Relaxed structures: Fm-3m LiCl(100) on Immm CsS(011)

7 cells of LiCl(100) on 3 of CsS(011), with [001] along [100]; the film is strained by +1.0% and −2.9% in the plane and +0.9% along its normal. The learned potential PET-MAD placed the film on the substrate, for up to three pairs of terminations. DFT then relaxed up to 6 Å on each side of the interface, with the rest of the substrate held and the rest of the film rigid, and the same atoms of each slab alone.

The interface (56 Cl, 24 Cs, 56 Li and 24 S atoms), relaxed in r2SCAN+rVV10:
160
Lattice="5.1318 0 0 -2.5659 17.2792 0 0 0 56" pbc="T T F"
Cs -0.004 2.55 7.555
Cs 2.562 8.31 7.555
Cs -0.004 14.069 7.555
S 2.559 0.301 8.058
S -0.007 6.061 8.058
S 2.559 11.821 8.058
S 2.559 1.634 9.704
S -0.007 7.394 9.704
S 2.559 13.153 9.704
Cs 2.559 5.11 10.206
Cs -0.007 10.87 10.206
Cs 2.559 16.629 10.206
Cs 2.566 1.47 13.202
Cs 0 7.229 13.202
Cs 2.566 12.989 13.202
S 2.566 4.945 13.721
S 0 10.705 13.721
S 2.566 16.465 13.721
S 0 0.525 15.345
S 2.566 6.285 15.345
S 0 12.045 15.345
Cs 0 4.001 15.865
Cs 2.566 9.761 15.865
Cs 0 15.521 15.865
Cs 0 0.376 18.857
Cs 2.566 6.135 18.857
Cs 0 11.895 18.857
S 0 3.851 19.376
S 2.566 9.611 19.376
S 0 15.371 19.376
S 0 5.191 21
S 2.566 10.951 21
S 0 16.71 21
Cs 2.566 2.907 21.52
Cs 0 8.667 21.52
Cs 2.566 14.426 21.52
Cs 0.071 4.982 24.524
Cs 2.281 10.762 24.513
Cs 0.101 16.509 24.593
S -0.337 8.476 24.994
S 2.685 2.7 25.094
S 2.668 14.257 25.078
S 2.657 4.07 26.712
S -0.337 9.755 26.683
S 2.697 15.479 26.815
Cs 2.232 7.524 27.064
Cs 0.099 13.206 27.095
Cs 0.111 1.796 27.182
Li 3.43 4.455 30.328
Cl -1.652 11.919 30.307
Cl 3.463 1.998 30.395
Cl 0.882 4.484 30.357
Cl 3.471 6.952 30.367
Cl 0.949 9.409 30.395
Li 3.551 9.455 30.408
Li -1.754 14.43 30.381
Cl 0.865 14.355 30.4
Cl -1.683 16.888 30.364
Li 0.881 16.808 30.503
Li 0.854 6.945 30.615
Li 0.941 11.859 30.591
Li 0.954 2.051 30.655
Li 3.472 2.031 32.949
Li 0.891 4.493 32.917
Li 3.461 6.955 32.935
Li 0.923 9.425 32.92
Li -1.657 11.905 32.915
Li 0.88 14.371 32.927
Li -1.676 16.82 32.924
Cl 0.899 2.024 33.025
Cl 3.46 4.491 32.958
Cl 0.9 6.955 33.008
Cl 3.483 9.434 32.96
Cl 0.905 11.895 32.996
Cl -1.68 14.366 32.958
Cl 0.891 16.836 32.986
Li 0.899 2.022 35.535
Cl 3.465 2.022 35.535
Cl 0.899 4.491 35.535
Li 3.465 4.491 35.535
Li 0.899 6.959 35.535
Cl 3.465 6.959 35.535
Cl 0.899 9.428 35.535
Li 3.465 9.428 35.535
Cl -1.667 11.896 35.535
Li 0.899 11.896 35.535
Li -1.667 14.365 35.535
Cl 0.899 14.365 35.535
Cl -1.667 16.833 35.535
Li 0.899 16.833 35.535
Cl 0.899 2.022 38.1
Li 3.465 2.022 38.1
Li 0.899 4.491 38.1
Cl 3.465 4.491 38.1
Cl 0.899 6.959 38.1
Li 3.465 6.959 38.1
Li 0.899 9.428 38.1
Cl 3.465 9.428 38.1
Li -1.667 11.896 38.1
Cl 0.899 11.896 38.1
Cl -1.667 14.365 38.1
Li 0.899 14.365 38.1
Li -1.667 16.833 38.1
Cl 0.899 16.833 38.1
Li 0.899 2.022 40.665
Cl 3.465 2.022 40.665
Cl 0.899 4.491 40.665
Li 3.465 4.491 40.665
Li 0.899 6.959 40.665
Cl 3.465 6.959 40.665
Cl 0.899 9.428 40.665
Li 3.465 9.428 40.665
Cl -1.667 11.896 40.665
Li 0.899 11.896 40.665
Li -1.667 14.365 40.665
Cl 0.899 14.365 40.665
Cl -1.667 16.833 40.665
Li 0.899 16.833 40.665
Cl 0.899 2.022 43.23
Li 3.465 2.022 43.23
Li 0.899 4.491 43.23
Cl 3.465 4.491 43.23
Cl 0.899 6.959 43.23
Li 3.465 6.959 43.23
Li 0.899 9.428 43.23
Cl 3.465 9.428 43.23
Li -1.667 11.896 43.23
Cl 0.899 11.896 43.23
Cl -1.667 14.365 43.23
Li 0.899 14.365 43.23
Li -1.667 16.833 43.23
Cl 0.899 16.833 43.23
Li 0.911 2.026 45.832
Cl 3.465 2.021 45.766
Cl 0.899 4.489 45.766
Li 3.477 4.494 45.832
Li 0.911 6.963 45.832
Cl 3.465 6.958 45.766
Cl 0.899 9.427 45.766
Li 3.477 9.431 45.832
Cl -1.667 11.895 45.766
Li 0.911 11.9 45.832
Li -1.655 14.368 45.832
Cl 0.899 14.363 45.766
Cl -1.667 16.832 45.766
Li 0.911 16.837 45.832
Li 3.469 2.025 48.205
Li 0.903 4.493 48.205
Li 3.469 6.961 48.205
Li 0.903 9.43 48.205
Li -1.663 11.898 48.205
Li 0.903 14.367 48.205
Li -1.663 16.835 48.205
Cl 0.903 2.022 48.387
Cl 3.469 4.49 48.387
Cl 0.903 6.958 48.387
Cl 3.469 9.427 48.387
Cl 0.903 11.895 48.387
Cl -1.663 14.364 48.387
Cl 0.903 16.832 48.387

The strained slab of Fm-3m LiCl(100) alone (56 Cl and 56 Li atoms), relaxed in r2SCAN+rVV10:
112
Lattice="5.1318 0 0 -2.5659 17.2792 0 0 0 32" pbc="T T F"
Cl 3.462 2.027 6.991
Cl 0.896 4.498 6.992
Cl 3.461 6.967 7.003
Cl 0.894 9.434 6.995
Cl -1.67 11.906 6.998
Cl 0.897 14.367 6.995
Cl -1.669 16.837 6.996
Li 0.896 2.032 7.185
Li 3.46 4.495 7.184
Li 0.898 6.975 7.189
Li 3.462 9.438 7.191
Li 0.901 11.911 7.189
Li -1.67 14.37 7.188
Li 0.899 16.833 7.187
Li 3.455 2.033 9.536
Li 0.891 4.501 9.533
Li 3.46 6.967 9.524
Li 0.892 9.44 9.543
Li -1.668 11.903 9.542
Li 0.898 14.369 9.547
Li -1.664 16.842 9.536
Cl 0.896 2.028 9.615
Cl 3.462 4.497 9.616
Cl 0.897 6.966 9.616
Cl 3.463 9.436 9.619
Cl 0.896 11.903 9.62
Cl -1.671 14.37 9.62
Cl 0.894 16.84 9.616
Li 0.895 2.03 12.157
Cl 3.461 2.03 12.157
Cl 0.895 4.498 12.157
Li 3.461 4.498 12.157
Li 0.895 6.967 12.157
Cl 3.461 6.967 12.157
Cl 0.895 9.435 12.157
Li 3.461 9.435 12.157
Cl -1.671 11.903 12.157
Li 0.895 11.903 12.157
Li -1.671 14.372 12.157
Cl 0.895 14.372 12.157
Cl -1.671 16.84 12.157
Li 0.895 16.84 12.157
Cl 0.895 2.03 14.722
Li 3.461 2.03 14.722
Li 0.895 4.498 14.722
Cl 3.461 4.498 14.722
Cl 0.895 6.967 14.722
Li 3.461 6.967 14.722
Li 0.895 9.435 14.722
Cl 3.461 9.435 14.722
Li -1.671 11.903 14.722
Cl 0.895 11.903 14.722
Cl -1.671 14.372 14.722
Li 0.895 14.372 14.722
Li -1.671 16.84 14.722
Cl 0.895 16.84 14.722
Li 0.895 2.03 17.287
Cl 3.461 2.03 17.287
Cl 0.895 4.498 17.287
Li 3.461 4.498 17.287
Li 0.895 6.967 17.287
Cl 3.461 6.967 17.287
Cl 0.895 9.435 17.287
Li 3.461 9.435 17.287
Cl -1.671 11.903 17.287
Li 0.895 11.903 17.287
Li -1.671 14.372 17.287
Cl 0.895 14.372 17.287
Cl -1.671 16.84 17.287
Li 0.895 16.84 17.287
Cl 0.895 2.03 19.852
Li 3.461 2.03 19.852
Li 0.895 4.498 19.852
Cl 3.461 4.498 19.852
Cl 0.895 6.967 19.852
Li 3.461 6.967 19.852
Li 0.895 9.435 19.852
Cl 3.461 9.435 19.852
Li -1.671 11.903 19.852
Cl 0.895 11.903 19.852
Cl -1.671 14.372 19.852
Li 0.895 14.372 19.852
Li -1.671 16.84 19.852
Cl 0.895 16.84 19.852
Cl 3.461 2.029 22.388
Cl 0.895 4.497 22.388
Cl 3.461 6.965 22.388
Cl 0.895 9.434 22.388
Cl -1.671 11.902 22.388
Cl 0.895 14.371 22.388
Cl -1.671 16.839 22.388
Li 0.907 2.033 22.454
Li 3.472 4.502 22.454
Li 0.907 6.97 22.454
Li 3.472 9.439 22.454
Li 0.907 11.907 22.454
Li -1.659 14.376 22.454
Li 0.907 16.844 22.454
Li 3.465 2.032 24.827
Li 0.899 4.5 24.827
Li 3.465 6.969 24.827
Li 0.899 9.437 24.827
Li -1.667 11.906 24.827
Li 0.899 14.374 24.827
Li -1.667 16.843 24.827
Cl 0.899 2.029 25.009
Cl 3.465 4.497 25.009
Cl 0.899 6.966 25.009
Cl 3.465 9.434 25.009
Cl 0.899 11.903 25.009
Cl -1.667 14.371 25.009
Cl 0.899 16.84 25.009
